Relaxed point defects in Sc4SbTe3 (I4/mmm)

Each is one defect in a periodic cell, named by the atoms that it adds and removes. Nearby atoms may have rearranged, and its site needn't be the most stable one. Unless it was free, the lattice is the bulk crystal's, which may come from another functional.

One interstitial H atom (HSb4Sc16Te12, net moment 0.3 μB), relaxed in r2SCAN+rVV10 with the lattice free:
33
Lattice="5.8025 5.7965 0.0118 -5.7844 0.0056 11.7057 23.3127 -0.1504 -23.3241" pbc="T T T"
Te 23.39 2.665 -20.401
Sb 20.381 2.687 -17.474
Sc 23.28 2.777 -17.472
Te 23.383 5.682 -17.452
Te 17.484 2.783 -14.564
Sc 20.435 2.806 -14.59
Sc 23.245 5.639 -14.411
Sc 17.41 2.813 -11.653
Sc 20.354 5.686 -11.742
Te 20.366 2.763 -11.573
Sb 17.472 -0.131 -11.549
Te 14.246 0.178 -8.912
Te 11.726 2.742 -8.747
Sc 17.152 5.544 -8.743
Sc 14.722 3.068 -8.615
Sc 14.679 5.605 -5.859
Sc 11.661 2.819 -5.785
Te 5.938 -0.033 -5.719
Sb 8.713 2.748 -5.745
Te 8.749 -0.078 -2.935
Te 5.822 2.863 -2.91
Sc 8.766 2.859 -2.89
Sc 11.606 5.723 -2.733
Sc 2.89 -0.034 -0.045
Sc 5.764 2.887 0.005
Sb 5.8 -0.053 0.078
Te 8.703 2.852 0.067
Te 2.701 0.153 2.933
Sc 5.395 5.615 3.019
Sc 3.096 3.273 3.14
H 4.12 4.624 4.174
Sc 3.082 5.636 5.551
Te -2.913 0.001 8.687
